Relaxed structures: Hf3V on amorphous HfO2

The learned potential PET-MAD made the oxide and the electrode by melting and quenching. DFT then relaxed the atoms toward forces of 0.1 eV/Å.

A periodic stack of oxide and electrode (Hf87O84V15), relaxed in r2SCAN:
186
Lattice="10.5 0 0 0 10.5 0 0 0 24.9763" pbc="T T T"
Hf 3.124 1.536 0.032
Hf 3.065 7.242 0.007
O 3.348 3.594 0.071
O 9.91 10.37 0.065
O 4.688 8.242 0.518
Hf 6.653 2.735 0.609
O 8.641 3.321 0.618
O 4.474 5.796 0.582
Hf 5.636 10.053 0.603
Hf 6.211 6.76 0.941
O 7.24 8.804 1.133
O 4.956 1.57 1.274
O 10.373 5.168 1.34
O 1.971 8.489 1.395
O 2.296 5.954 1.504
Hf 10.492 3.178 1.556
O 9.92 8.003 1.579
O 2.444 0.56 1.747
Hf 0.341 9.879 1.77
O 7.952 5.976 1.855
O 5.754 4.048 2.146
Hf 3.635 4.489 2.157
O 1.819 3.349 2.463
Hf 0.717 6.708 2.536
O 0.021 1.399 2.577
O 7.233 2.027 2.583
O 5.123 9.969 2.577
O 8.952 9.998 2.799
O 5.987 7.211 2.899
Hf 8.131 8.043 2.925
Hf 3.21 9.166 3.164
Hf 5.385 1.354 3.384
Hf 7.394 4.352 3.36
Hf 2.07 1.572 3.559
O 3.889 2.77 3.655
O 9.266 3.346 3.68
O 1.281 9.992 3.739
Hf 8.712 1.196 3.779
O 2.07 7.605 3.807
O 3.814 5.376 3.933
O 0.778 5.468 4.158
O 9.801 7.726 4.151
O 3.623 0.385 4.288
O 7.668 6.054 4.412
O 7.277 8.691 4.638
O 6.813 0.767 4.742
O 6.25 3.704 4.802
O 4.184 8.413 4.834
Hf 5.88 7.236 5.032
O 1.181 2.041 5.28
Hf 0.33 3.877 5.255
O 9.433 0.244 5.45
Hf 2.543 6.405 5.383
Hf 4.396 3.868 5.517
Hf 0.367 9.135 5.59
Hf 9.028 6.576 5.836
O 2.356 4.384 5.892
O 4.239 1.948 6.229
O 9.254 4.628 6.236
O 4.544 6.005 6.217
Hf 4.229 10.188 6.237
O 0.674 7.138 6.286
O 2.225 9.578 6.295
Hf 7.486 10.037 6.302
O 8.916 8.502 6.697
O 5.816 8.622 6.814
V 1.224 2.062 7.345
V 9.845 0.982 7.353
O 5.899 0.506 7.495
V 2.07 4.168 7.845
Hf 7.317 7.529 8.077
Hf 9.589 3.939 8.158
Hf 4.111 6.6 8.234
Hf 3.948 2.046 8.296
Hf 1.02 6.763 8.325
V 9.617 9.239 8.413
Hf 1.962 9.917 8.363
Hf 7.364 1.361 8.75
Hf 5.165 9.714 9.193
Hf 6.476 4.572 9.277
V 10.004 0.641 9.747
V 3.651 4.538 9.945
Hf 1.257 2.648 10.138
V 8.061 9.3 10.116
Hf 8.947 6.254 10.332
Hf 6.094 7.228 10.681
Hf 3.11 7.942 10.743
Hf 8.495 3.027 10.951
Hf 5.355 2.245 11.094
Hf 1.303 5.561 11.129
Hf 0.348 8.708 11.08
Hf 2.878 0.261 11.224
V 7.115 0.278 11.554
V 4.238 5.847 12.105
Hf 6.66 4.712 12.344
Hf 2.936 3.476 12.45
Hf 9.733 0.602 12.565
Hf 5.115 9.242 12.748
Hf 8.032 8.324 12.772
V 7.448 2.103 13.316
Hf 10.38 3.708 13.276
Hf 9.978 6.71 13.688
Hf 2.267 8.71 13.774
Hf 1.868 1.128 13.893
Hf 2.246 5.714 14.169
Hf 4.853 1.21 14.306
Hf 5.801 6.932 14.334
Hf 4.855 4.184 14.753
Hf 7.606 10.217 14.772
V 10.364 9.427 14.947
Hf 7.882 4.886 14.988
V 2.107 3.22 15.301
Hf 9.842 1.731 15.393
V 7.018 2.336 15.621
V 3.601 7.328 15.994
Hf 8.32 7.603 16.336
Hf 10.337 4.704 16.378
Hf 5.109 9.304 16.377
Hf 0.895 7.524 16.61
Hf 2.159 10.278 16.636
Hf 2.884 5.011 17.09
Hf 5.905 5.779 17.134
Hf 4.504 2.428 17.193
V 7.106 0.621 17.298
O 9.77 6.794 17.69
Hf 9.725 10.439 17.774
O 2.969 1.246 17.984
Hf 1.173 2.455 17.98
Hf 8.424 2.91 18.004
O 7.155 7.191 18.199
O 5.716 9.903 18.407
O 6.852 4.443 18.532
Hf 2.915 7.915 18.74
O 10.05 1.734 19.031
O 2.47 3.781 19.119
Hf 8.495 5.786 19.054
O 4.778 2.388 19.433
Hf 4.081 0.254 19.458
Hf 7.28 9.006 19.488
Hf 1.422 5.474 19.849
O 9.37 9.807 19.785
O 1.129 7.541 20.099
Hf 6.394 3.471 20.258
O 3.337 6.287 20.268
O 8.527 7.53 20.427
O 2.488 1.05 20.563
Hf 8.72 1.24 20.6
O 10.011 5.403 20.552
O 3.567 9.053 20.571
O 7.362 5.244 20.822
Hf 3.224 2.882 20.907
O 6.018 7.847 20.878
O 7.073 10.469 20.874
Hf 10.263 8.552 21.075
O 1.783 4.235 21.522
O 4.7 0.74 21.582
Hf 4.215 7.358 21.64
O 4.813 3.95 21.68
O 7.402 2.453 21.789
Hf 9.143 4.094 21.761
O 10.11 2.321 21.98
O 0.825 10.033 21.979
Hf 7.398 6.903 22.195
Hf 2.958 10.325 22.364
Hf 6.375 0.785 22.732
O 8.753 0.237 22.784
O 9.252 8.03 22.786
O 2.681 2.259 22.917
O 5.502 6.385 22.95
O 8.063 5.135 23.022
O 3.14 8.334 23.114
Hf 0.105 0.889 23.372
O 6.551 9.3 23.439
Hf 1.718 4.056 23.525
O 2.936 5.682 23.521
O 10.366 4.748 23.573
Hf 4.908 4.556 23.705
O 5.653 2.64 23.824
O 1.894 0.158 24.117
O 4.406 0.245 24.053
Hf 8.362 9.179 24.267
O 7.736 7.102 24.438
O 0.851 2.479 24.829
O 7.129 0.792 24.869
O 6.607 4.771 24.911
Hf 8.761 5.316 24.92

A periodic stack of oxide and electrode (Hf87O84V15), relaxed in r2SCAN:
186
Lattice="10.5 0 0 0 10.5 0 0 0 25.4211" pbc="T T T"
O 4.973 3.81 0.025
O 2.634 4.676 0.042
Hf 0.558 4.267 0.215
O 6.93 9.049 0.211
Hf 0.821 0.695 0.35
O 2.831 7.585 0.273
O 6.405 5.823 0.383
O 0.284 9.247 0.431
O 8.357 0.577 0.547
Hf 4.284 5.845 0.517
O 9.066 7.629 0.9
Hf 7.52 4.209 1.097
Hf 3.459 2.936 1.176
O 4.969 1.191 1.255
Hf 7.171 7.425 1.34
Hf 0.833 7.56 1.347
Hf 3.761 9.111 1.746
O 1.496 3.358 1.849
O 9.462 3.922 1.788
O 2.107 10.306 1.871
O 5.141 7.449 2.017
O 0 1.136 2.142
O 7.002 2.555 2.188
O 4.115 4.68 2.231
Hf 8.521 1.259 2.539
O 7.272 5.559 2.727
O 2.534 7.718 2.66
O 0.463 6.037 2.852
O 7.106 0.076 3.246
O 3.62 2.3 3.182
Hf 5.451 1.298 3.299
O 0.154 8.538 3.28
Hf 0.19 3.769 3.431
O 7.688 7.972 3.383
O 4.422 9.951 3.398
Hf 0.869 10.449 3.584
Hf 5.943 6.825 4.004
O 8.938 2.651 4.094
Hf 9.457 7.073 4.111
Hf 3.962 4.034 4.179
Hf 2.14 6.597 4.24
O 9.374 0.118 4.336
O 1.956 4.507 4.396
O 5.787 3.122 4.511
O 4.15 6.029 4.461
O 0.78 2.005 4.58
O 9.421 5.05 4.697
O 2.339 0.077 4.945
Hf 7.648 3.952 5.136
O 5.8 8.442 5.128
Hf 7.539 9.626 5.117
O 5.62 0.59 5.284
O 6.772 5.792 5.481
O 0.532 6.788 5.533
O 2.796 8.02 5.524
Hf 4.084 9.601 5.614
O 8.724 8.051 5.742
Hf 9.582 1.631 6.009
Hf 2.169 1.865 6.112
O 3.731 3.223 6.144
O 7.537 2.045 6.325
Hf 10.312 5.019 6.738
Hf 5.51 2.1 6.759
O 8.735 10.329 6.825
O 3.651 0.6 7.079
Hf 1.644 7.583 7.239
O 0.685 1.079 7.273
Hf 6.571 5.681 7.537
V 8.042 3.43 7.839
Hf 3.037 4.505 7.773
Hf 9.272 8.409 7.778
Hf 7.589 0.592 8.456
Hf 2.065 0.012 8.581
V 4.902 10.193 8.56
Hf 0.485 2.901 8.683
Hf 3.945 7.173 9.087
V 1.273 5.729 9.275
Hf 6.721 8.182 9.354
Hf 9.086 5.506 9.466
Hf 5.159 2.153 9.79
V 8.02 2.71 10.236
Hf 1.155 8.308 10.288
Hf 6.102 5.243 10.524
V 3.922 9.403 10.619
Hf 2.868 4.146 10.698
Hf 9.793 0.359 10.985
Hf 2.451 1.217 11.377
Hf 6.587 10.485 11.362
Hf 10.441 3.248 11.571
Hf 8.537 7.73 11.559
V 5.788 7.854 11.931
Hf 3.29 6.898 12.091
Hf 0.405 6.038 12.242
V 8.25 4.967 12.341
Hf 4.97 2.669 12.629
Hf 7.94 2.233 12.991
Hf 4.09 9.868 13.183
Hf 1.166 8.852 13.33
Hf 5.685 5.56 13.6
Hf 2.529 4.229 13.676
Hf 8.638 9.857 13.774
Hf 0.57 1.27 13.92
V 9.707 4.219 14.117
V 6.351 8.24 14.463
V 3.249 1.679 14.608
Hf 8.914 6.853 14.606
V 4.139 7.486 14.771
V 7.527 4.073 15.101
Hf 5.848 0.592 15.191
V 5.162 3.155 15.425
Hf 1.349 6.639 15.519
V 0.059 9.156 15.787
Hf 8.67 1.685 15.911
Hf 1.006 3.418 16.045
Hf 2.686 9.685 16.006
Hf 3.751 5.21 16.538
Hf 6.589 6.181 16.489
V 0.687 0.752 16.866
Hf 8.126 8.757 17.001
Hf 9.258 5.028 17.247
Hf 5.084 8.448 17.241
Hf 3.567 1.881 17.381
Hf 6.627 3.418 17.814
Hf 6.473 0.559 18.291
O 3.345 5.421 18.621
Hf 9.371 2.008 18.73
Hf 0.543 8.94 18.722
Hf 1.562 4.464 18.81
O 9.064 8.531 18.811
O 0.318 0.452 18.852
O 10.266 5.659 19.006
O 8.325 3.748 19.264
Hf 5.167 5.98 19.293
O 4.641 7.997 19.293
O 3.077 2.776 19.436
O 8.109 0.721 19.599
O 0.424 2.906 19.842
O 5.721 3.97 19.757
Hf 1.809 1.264 20.029
Hf 8.892 6.864 19.977
Hf 4.903 2.146 20.246
O 5.862 0.112 20.399
O 2.023 9.606 20.356
Hf 4.162 9.482 20.485
O 6.981 6.052 20.563
O 0.172 7.779 20.575
O 1.767 4.918 20.973
Hf 7.453 4.045 21.107
O 3.56 0.918 21.287
O 4.433 6.038 21.333
O 7.596 8.28 21.284
Hf 7.822 10.208 21.359
O 9.8 10.24 21.471
Hf 0.244 3.775 21.739
O 9.229 5.379 21.73
O 6.343 2.454 21.759
O 1.343 2.053 22.06
Hf 0.704 8.976 22.106
O 8.946 2.795 22.209
O 4.857 8.64 22.281
Hf 6.217 6.927 22.371
Hf 2.932 5.494 22.471
O 2.14 7.37 22.723
O 6.545 4.868 22.806
O 3.676 3.506 22.861
Hf 2.942 1.487 23.178
O 2.285 9.988 23.29
O 7.636 0.065 23.428
O 0.741 4.639 23.462
O 10.027 8.069 23.46
Hf 5.587 3.276 23.584
Hf 9.416 6.103 23.716
O 4.916 1.281 23.766
O 7.681 7.17 23.76
O 4.493 6.513 23.91
Hf 3.5 8.401 23.87
Hf 8.854 1.792 23.97
O 10.162 0.213 24.073
O 7.095 2.453 24.78
Hf 8.923 9.177 24.832
O 8.792 4.612 24.885
O 10.408 2.44 25.044
Hf 6.116 0.422 25.181
O 2.495 1.713 25.17
O 4.472 9.553 25.268
O 0.35 6.239 25.358

A periodic stack of oxide and electrode (Hf87O84V15), relaxed in r2SCAN:
186
Lattice="10.5 0 0 0 10.5 0 0 0 25.494" pbc="T T T"
Hf 5.452 1.747 0.067
Hf 3.125 9.375 0.175
Hf 8.319 9.66 0.268
Hf 5.373 7.032 0.45
O 1.803 0.517 0.784
O 9.692 8.184 0.781
O 7.097 0.908 1.089
O 6.721 8.695 1.124
O 4.388 0.368 1.228
O 1.457 5.719 1.266
O 6.936 5.768 1.27
O 1.628 8.403 1.451
O 9.369 4.98 1.629
O 4.09 5.643 1.583
O 10.262 2.407 1.661
O 5.37 2.978 1.672
O 4.27 8.314 1.823
O 9.281 10.353 2.019
O 2.604 3.17 2.131
Hf 0.673 4.094 2.297
Hf 2.748 7.03 2.536
Hf 2.619 1.04 2.613
Hf 8.375 1.589 2.584
Hf 5.709 9.805 2.593
Hf 10.393 8.726 2.718
Hf 4.461 4.106 2.972
Hf 7.857 5.471 3.082
O 1.284 10.17 3.332
O 8.694 7.279 3.392
O 8.117 3.467 3.462
O 4.081 0.144 3.683
O 6.944 0.581 3.651
O 5.851 5.54 3.733
O 1 7.2 3.678
O 2.695 5.213 3.925
O 0.286 4.027 4.171
O 1.808 1.817 4.287
O 5.785 8.69 4.327
O 9.239 1.414 4.524
O 3.412 7.814 4.503
O 9.79 9.344 4.604
O 4.228 3.106 4.677
Hf 0.517 0.417 5.166
Hf 2.199 3.485 5.329
O 8.568 5.379 5.332
Hf 5.259 6.76 5.295
Hf 9.254 3.37 5.408
Hf 8.877 7.623 5.406
Hf 1.874 6.69 5.521
Hf 4.141 9.672 5.469
Hf 7.524 0.535 5.656
O 7.366 2.592 6.089
O 2.23 10.077 6.129
O 5.469 0.639 6.201
O 0.455 2.397 6.259
O 3.66 6.108 6.346
O 0.159 7.437 6.267
O 5.761 4.823 6.365
O 1.286 4.964 6.438
O 8.077 9.262 6.419
Hf 5.253 2.794 6.573
O 4.881 8.452 6.923
O 3.192 2.879 7
Hf 7.547 5.399 7.247
Hf 6.819 8.182 7.652
V 7.74 2.09 8.074
Hf 4.545 5.443 8.096
V 10.451 7.638 8.146
Hf 1.685 9.918 8.133
Hf 10.424 1.891 8.25
V 8.892 10.172 8.185
V 6.132 0.815 8.485
Hf 0.973 5.071 8.497
Hf 3.102 2.573 9.062
Hf 4.316 8.478 9.197
V 8.606 7.026 9.395
V 1.826 7.594 9.561
Hf 8.657 4.258 9.778
V 6.455 6.512 9.892
Hf 5.827 3.225 10.063
Hf 6.929 9.411 10.404
V 1.312 0.706 10.48
Hf 10.024 9.104 10.512
Hf 3.375 5.524 10.599
Hf 8.584 1.388 10.846
Hf 0.683 3.212 10.942
Hf 4.298 0.404 11.205
Hf 0.266 6.194 11.318
V 4.997 8.168 12.067
Hf 2.103 8.808 12.119
Hf 3.413 3.163 12.19
Hf 7.854 7.185 12.296
Hf 8.85 3.863 12.72
Hf 5.813 5.008 12.788
V 6.49 9.733 13.138
Hf 1.271 1.212 13.181
Hf 6.209 1.984 13.204
Hf 9.263 9.829 13.18
Hf 2.825 6.148 13.359
Hf 0.068 7.119 14.041
Hf 3.941 10.075 14.356
Hf 5.78 7.447 14.648
V 3.494 2.373 14.652
Hf 0.983 4.003 14.709
Hf 9.106 1.672 14.94
Hf 8.35 5.562 14.888
Hf 0.993 9.469 15.348
V 6.536 0.238 15.377
Hf 4.413 4.853 15.603
V 3.075 7.549 15.643
Hf 8.454 8.606 15.801
Hf 6.841 3.212 15.91
Hf 1.346 1.584 16.487
Hf 0.763 6.712 16.973
Hf 4.499 1.581 17.128
V 3.076 9.204 17.199
Hf 9.589 3.78 17.288
Hf 5.818 8.805 17.301
Hf 7.033 5.969 17.374
Hf 7.869 0.93 17.67
Hf 2.441 4.029 17.707
V 5.269 4.074 18.126
Hf 4.02 6.554 18.161
Hf 0.406 9.675 18.331
O 0.56 1.285 18.575
O 10.452 7.692 18.631
O 4.406 0.7 19.094
O 2.326 9.638 19.179
O 9.166 3.237 19.251
O 8.026 5.861 19.345
O 9.109 10.305 19.329
O 6.216 8.993 19.387
Hf 2.449 1.443 19.514
O 1.795 3.391 19.619
O 7.22 1.247 19.673
O 6.218 3.864 19.752
Hf 4.201 9.301 20.035
Hf 6.414 6.999 20.171
O 4.332 7.209 20.17
Hf 9.807 1.575 20.347
Hf 5.469 2.088 20.361
Hf 10.157 6.977 20.442
Hf 7.954 4.244 20.689
Hf 2.67 4.783 20.749
Hf 7.537 9.92 20.756
O 8.32 7.949 20.869
O 1.008 0.742 21.007
O 5.655 0.154 21.322
O 3.576 1.848 21.339
O 1.115 5.875 21.336
O 0.312 8.458 21.556
O 9.355 3.066 21.834
O 6.652 5.691 21.754
O 9.172 5.676 21.846
O 8.672 0.62 21.919
O 4.167 4.402 22.02
O 3.371 9.434 21.978
O 6.722 2.974 22.094
O 6.339 8.399 22.161
O 1.64 3.57 22.254
Hf 1.466 9.775 22.421
Hf 7.981 7.223 22.914
Hf 0.176 4.719 22.967
Hf 2.91 2.32 23.201
Hf 5.194 9.88 23.159
Hf 5.685 4.568 23.28
Hf 8.199 2.053 23.393
O 1.335 1.013 23.559
O 6.534 0.744 23.983
O 8.351 8.784 23.976
O 1.594 5.732 24.093
O 3.891 0.594 24.218
O 6.956 6.129 24.267
O 9.594 6.195 24.33
O 1.61 8.818 24.279
O 4.374 3.191 24.401
O 9.605 3.477 24.366
O 4.554 5.765 24.517
O 7.028 3.422 24.688
O 4.788 8.584 24.671
O 9.227 0.851 24.778
O 1.806 3.218 24.942
Hf 0.491 1.712 25.313
Hf 0.801 7.245 25.306
Hf 2.945 4.931 25.383
Hf 8.303 4.968 25.39
